Relaxed structures from a DFT study of HfCl4 adsorbed on bare Cu2O(111)

They can include metastable forms and reference structures, such as a clean host or a free molecule. Learned potentials proposed many of the starting structures, and made any amorphous part.

A slab (4 Cl, 64 Cu, 1 Hf and 32 O atoms), relaxed in r2SCAN+rVV10 with the first 48 atoms held:
101
Lattice="11.9648 0 0 -5.9824 10.3618 0 0 0 30" pbc="T T F"
O 3.5 1.739 5
O 9.482 1.739 5
O 0.509 6.92 5
O 6.491 6.92 5
Cu -1.04 2.603 5.627
Cu 4.942 2.603 5.627
Cu -4.031 7.784 5.627
Cu 1.951 7.784 5.627
Cu 3.378 0.077 5.687
Cu 9.361 0.077 5.687
Cu 2.124 2.662 5.716
Cu 8.107 2.662 5.716
Cu 0.387 5.258 5.687
Cu 6.369 5.258 5.687
Cu -0.867 7.843 5.716
Cu 5.116 7.843 5.716
O 0.505 3.472 6.111
O 6.487 3.472 6.111
O -2.486 8.653 6.111
O 3.496 8.653 6.111
Cu -2.011 4.684 6.224
Cu 3.971 4.684 6.224
Cu -5.002 9.865 6.224
Cu 0.98 9.865 6.224
O -0.15 0.395 7.472
O 5.833 0.395 7.472
O -3.141 5.576 7.472
O 2.841 5.576 7.472
Cu 0.05 3.676 7.914
Cu 6.032 3.676 7.914
Cu -2.941 8.857 7.914
Cu 3.041 8.857 7.914
Cu 1.334 1.229 8.211
Cu 4.325 1.218 8.158
Cu 7.316 1.229 8.211
Cu 10.307 1.218 8.158
Cu -1.658 6.41 8.211
Cu 1.334 6.399 8.158
Cu 4.325 6.41 8.211
Cu 7.316 6.399 8.158
Cu 2.772 3.872 8.253
Cu 8.754 3.872 8.253
Cu -0.219 9.053 8.253
Cu 5.763 9.053 8.253
O 2.842 2.11 8.836
O 8.824 2.11 8.836
O -0.149 7.291 8.836
O 5.833 7.291 8.836
O -0.282 3.818 9.745
O 2.708 8.958 9.74
O -3.295 9.155 9.724
O 5.82 3.753 9.755
Cu 1.29 4.655 10.297
Cu 7.271 4.763 10.33
Cu -1.737 4.779 10.374
Cu 2.804 7.223 10.392
Cu -3.277 7.452 10.45
Cu 4.199 9.813 10.449
Cu 5.795 2.046 10.474
Cu -0.309 2.116 10.483
Cu 4.333 4.604 10.455
Cu 1.23 9.801 10.487
Cu -1.786 9.927 10.478
Cu -4.799 9.951 10.45
Cu 2.719 2.286 10.641
Cu 8.775 1.893 10.66
Cu 5.779 7.131 10.659
Cu -0.356 7.251 10.66
O 2.817 5.479 11.012
O -3.219 5.703 11
O 5.733 0.328 11.18
O 11.635 0.383 11.155
Cu 2.598 0.537 12.506
O 8.777 1.647 12.493
O 2.589 2.404 12.462
Cu 8.554 4.622 12.538
O 5.805 6.979 12.491
O -0.624 7.249 12.491
Cu 1.763 5.57 12.583
Cu 7.187 8.16 12.742
Cu -2.087 8.336 12.723
Cu 4.315 2.961 12.821
Cu 5.985 5.173 12.85
Cu 4.18 7.813 12.796
Cu 2.745 10.207 12.84
Cu 0.995 3.208 12.943
Cu 1.062 7.902 12.874
Cu 11.581 0.087 12.989
Cu 5.326 0.337 12.994
Cu 7.29 2.618 12.965
Cu 10.136 2.793 12.972
Cu -0.616 5.473 12.996
O 2.647 8.514 13.439
O -3.499 9.286 13.521
O 5.866 3.518 13.555
O -0.538 3.815 13.682
Cl 4.972 0.025 15.104
Cl 5.893 10.174 15.108
Hf -3.546 10.243 15.277
Cl 2.343 2.173 15.758
Cl -3.471 8.822 17.098

A slab (4 Cl, 64 Cu, 1 Hf and 32 O atoms), relaxed in r2SCAN+rVV10 with the first 48 atoms held:
101
Lattice="11.9648 0 0 -5.9824 10.3618 0 0 0 30" pbc="T T F"
O 3.5 1.739 5
O 9.482 1.739 5
O 0.509 6.92 5
O 6.491 6.92 5
Cu -1.04 2.603 5.627
Cu 4.942 2.603 5.627
Cu -4.031 7.784 5.627
Cu 1.951 7.784 5.627
Cu 3.378 0.077 5.687
Cu 9.361 0.077 5.687
Cu 2.124 2.662 5.716
Cu 8.107 2.662 5.716
Cu 0.387 5.258 5.687
Cu 6.369 5.258 5.687
Cu -0.867 7.843 5.716
Cu 5.116 7.843 5.716
O 0.505 3.472 6.111
O 6.487 3.472 6.111
O -2.486 8.653 6.111
O 3.496 8.653 6.111
Cu -2.011 4.684 6.224
Cu 3.971 4.684 6.224
Cu -5.002 9.865 6.224
Cu 0.98 9.865 6.224
O -0.15 0.395 7.472
O 5.833 0.395 7.472
O -3.141 5.576 7.472
O 2.841 5.576 7.472
Cu 0.05 3.676 7.914
Cu 6.032 3.676 7.914
Cu -2.941 8.857 7.914
Cu 3.041 8.857 7.914
Cu 1.334 1.229 8.211
Cu 4.325 1.218 8.158
Cu 7.316 1.229 8.211
Cu 10.307 1.218 8.158
Cu -1.658 6.41 8.211
Cu 1.334 6.399 8.158
Cu 4.325 6.41 8.211
Cu 7.316 6.399 8.158
Cu 2.772 3.872 8.253
Cu 8.754 3.872 8.253
Cu -0.219 9.053 8.253
Cu 5.763 9.053 8.253
O 2.842 2.11 8.836
O 8.824 2.11 8.836
O -0.149 7.291 8.836
O 5.833 7.291 8.836
O -0.224 3.887 9.732
O 5.716 3.888 9.726
O -3.247 8.904 9.74
O 2.739 9.053 9.73
Cu -4.708 9.878 10.344
Cu -1.778 9.883 10.34
Cu -0.191 2.154 10.384
Cu 5.694 2.153 10.382
Cu 1.295 4.774 10.356
Cu 4.221 4.774 10.397
Cu 1.239 9.906 10.418
Cu 4.256 9.893 10.403
Cu -1.717 4.66 10.544
Cu 7.226 4.654 10.533
Cu -3.221 7.166 10.47
Cu 2.761 7.356 10.5
Cu 8.778 2.17 10.668
Cu 2.847 2.512 10.718
Cu -0.133 7.142 10.66
Cu 5.722 7.154 10.659
O -0.204 0.413 11.019
O 5.688 0.412 11.018
O 2.755 5.636 11.167
O 8.736 5.465 11.269
Cu 2.715 0.589 12.067
Cu 2.651 4.177 12.385
O 8.741 2.223 12.51
O -0.146 7.049 12.497
O 5.69 7.086 12.498
Cu -1.69 8.097 12.521
Cu 7.246 8.112 12.535
Cu -1.515 2.859 12.73
Cu 7.032 2.862 12.698
Cu 5.558 5.261 12.718
Cu 1.324 8.145 12.708
Cu 4.208 8.162 12.705
Cu 5.726 0.067 12.849
Cu 8.735 0.408 12.772
Cu 0 5.225 12.752
Cu 11.819 0.077 12.85
O -3.198 9.161 12.911
Cu -3.212 6.078 13.033
O 5.439 3.527 13.201
Cu 4.043 2.397 13.304
O 0.065 3.504 13.296
O 2.761 9.059 13.275
Cu 1.449 2.37 13.429
O 2.789 1.316 14.215
Hf -3.175 9.809 14.847
Cl 6.218 9.95 14.915
Cl -0.625 9.962 14.922
Cl -3.18 7.005 14.987
Cl -3.202 9.712 17.2

A slab (4 Cl, 64 Cu, 1 Hf and 32 O atoms), relaxed in r2SCAN+rVV10 with the first 48 atoms held:
101
Lattice="11.9648 0 0 -5.9824 10.3618 0 0 0 30" pbc="T T F"
O 3.5 1.739 5
O 9.482 1.739 5
O 0.509 6.92 5
O 6.491 6.92 5
Cu -1.04 2.603 5.627
Cu 4.942 2.603 5.627
Cu -4.031 7.784 5.627
Cu 1.951 7.784 5.627
Cu 3.378 0.077 5.687
Cu 9.361 0.077 5.687
Cu 2.124 2.662 5.716
Cu 8.107 2.662 5.716
Cu 0.387 5.258 5.687
Cu 6.369 5.258 5.687
Cu -0.867 7.843 5.716
Cu 5.116 7.843 5.716
O 0.505 3.472 6.111
O 6.487 3.472 6.111
O -2.486 8.653 6.111
O 3.496 8.653 6.111
Cu -2.011 4.684 6.224
Cu 3.971 4.684 6.224
Cu -5.002 9.865 6.224
Cu 0.98 9.865 6.224
O -0.15 0.395 7.472
O 5.833 0.395 7.472
O -3.141 5.576 7.472
O 2.841 5.576 7.472
Cu 0.05 3.676 7.914
Cu 6.032 3.676 7.914
Cu -2.941 8.857 7.914
Cu 3.041 8.857 7.914
Cu 1.334 1.229 8.211
Cu 4.325 1.218 8.158
Cu 7.316 1.229 8.211
Cu 10.307 1.218 8.158
Cu -1.658 6.41 8.211
Cu 1.334 6.399 8.158
Cu 4.325 6.41 8.211
Cu 7.316 6.399 8.158
Cu 2.772 3.872 8.253
Cu 8.754 3.872 8.253
Cu -0.219 9.053 8.253
Cu 5.763 9.053 8.253
O 2.842 2.11 8.836
O 8.824 2.11 8.836
O -0.149 7.291 8.836
O 5.833 7.291 8.836
O -0.25 3.854 9.737
O 5.719 3.89 9.711
O 2.676 8.845 9.746
O -3.273 9.094 9.73
Cu 4.242 4.827 10.322
Cu -0.311 2.107 10.409
Cu 5.765 2.146 10.362
Cu -3.231 7.349 10.413
Cu -4.775 9.978 10.409
Cu -1.774 9.985 10.395
Cu -1.736 4.709 10.475
Cu 7.215 4.711 10.465
Cu 1.257 9.838 10.486
Cu 4.125 9.758 10.486
Cu 2.295 2.022 10.628
Cu 1.302 4.565 10.555
Cu 8.615 2.11 10.665
Cu -0.137 7.184 10.653
Cu 2.763 7.165 10.65
Cu 5.8 7.263 10.665
O 5.731 0.434 11.081
O 11.577 0.36 11.062
O 8.716 5.602 11.095
O 2.782 5.413 11.298
Cu 3.256 3.548 12.199
O 8.434 2.143 12.504
Cu 0.996 2.797 12.495
O -0.2 7.184 12.477
O 5.909 7.273 12.504
Cu -1.711 8.303 12.476
Cu -4.533 8.333 12.593
Cu 8.587 0.313 12.706
Cu 2.7 1.1 12.716
Cu 6.773 2.928 12.665
Cu -0.356 5.371 12.733
Cu 5.709 5.461 12.713
Cu 1.372 8.132 12.664
Cu 4.302 8.158 12.661
Cu 10.058 2.959 12.779
Cu 5.865 0.073 12.925
Cu 0.128 0.318 12.866
Cu -3.102 6.114 12.88
O 5.161 3.746 12.973
O -3.094 9.465 13.019
O -0.373 3.682 13.34
O 2.838 8.982 13.278
Cu 4.417 2.441 14.002
O 3.4 1.252 14.865
Cl -3.035 6.911 14.861
Cl -0.305 9.573 14.919
Cl -5.472 10.167 14.929
Hf -2.89 9.775 15.066
Cl -3.063 9.31 17.367

A slab (64 Cu and 32 O atoms), relaxed in r2SCAN+rVV10 with the first 48 atoms held:
96
Lattice="11.9648 0 0 -5.9824 10.3618 0 0 0 26" pbc="T T F"
O 3.5 1.739 5
O 9.482 1.739 5
O 0.509 6.92 5
O 6.491 6.92 5
Cu -1.04 2.603 5.627
Cu 4.942 2.603 5.627
Cu -4.031 7.784 5.627
Cu 1.951 7.784 5.627
Cu 3.378 0.077 5.687
Cu 9.361 0.077 5.687
Cu 2.124 2.662 5.716
Cu 8.107 2.662 5.716
Cu 0.387 5.258 5.687
Cu 6.369 5.258 5.687
Cu -0.867 7.843 5.716
Cu 5.116 7.843 5.716
O 0.505 3.472 6.111
O 6.487 3.472 6.111
O -2.486 8.653 6.111
O 3.496 8.653 6.111
Cu -2.011 4.684 6.224
Cu 3.971 4.684 6.224
Cu -5.002 9.865 6.224
Cu 0.98 9.865 6.224
O -0.15 0.395 7.472
O 5.833 0.395 7.472
O -3.141 5.576 7.472
O 2.841 5.576 7.472
Cu 0.05 3.676 7.914
Cu 6.032 3.676 7.914
Cu -2.941 8.857 7.914
Cu 3.041 8.857 7.914
Cu 1.334 1.229 8.211
Cu 4.325 1.218 8.158
Cu 7.316 1.229 8.211
Cu 10.307 1.218 8.158
Cu -1.658 6.41 8.211
Cu 1.334 6.399 8.158
Cu 4.325 6.41 8.211
Cu 7.316 6.399 8.158
Cu 2.772 3.872 8.253
Cu 8.754 3.872 8.253
Cu -0.219 9.053 8.253
Cu 5.763 9.053 8.253
O 2.842 2.11 8.836
O 8.824 2.11 8.836
O -0.149 7.291 8.836
O 5.833 7.291 8.836
O -0.098 3.892 9.749
O 5.686 3.961 9.721
O -3.309 9.048 9.713
O 2.752 8.985 9.737
Cu -4.896 9.877 10.209
Cu -3.18 7.284 10.281
Cu -1.798 9.936 10.328
Cu 5.638 2.222 10.366
Cu 7.258 4.726 10.351
Cu 4.196 4.853 10.382
Cu 1.273 9.901 10.353
Cu -0.173 2.187 10.509
Cu -1.59 4.735 10.479
Cu 1.382 4.737 10.524
Cu 2.776 7.28 10.505
Cu 4.216 9.895 10.466
Cu 8.865 2.267 10.662
Cu -0.456 7.314 10.652
Cu 5.652 7.463 10.673
Cu 2.682 1.975 10.761
O 5.731 0.44 10.87
O -3.171 5.548 10.98
O 11.67 0.443 11.111
O 2.802 5.626 11.27
Cu 1.213 0.556 12.329
Cu 3.913 3.375 12.286
O 8.793 2.4 12.496
Cu 8.11 6.403 12.533
O -0.748 7.412 12.481
O 5.468 7.636 12.524
Cu 1.503 2.98 12.56
Cu 5.618 0.328 12.734
Cu 8.435 0.59 12.692
Cu -1.499 3.177 12.682
Cu 7.225 3.369 12.683
Cu -0.343 5.605 12.673
Cu 0.791 8.392 12.723
Cu 3.817 8.436 12.667
Cu -2.274 8.466 12.756
Cu 5.706 5.857 12.862
Cu 7.028 8.497 12.973
Cu 3.295 1.22 13.181
O 0.059 3.928 13.21
O 5.585 4.083 13.161
O 2.297 9.232 13.209
O -3.583 9.663 13.262
Cu 5.346 2.459 14.02
O 4.798 0.782 14.309
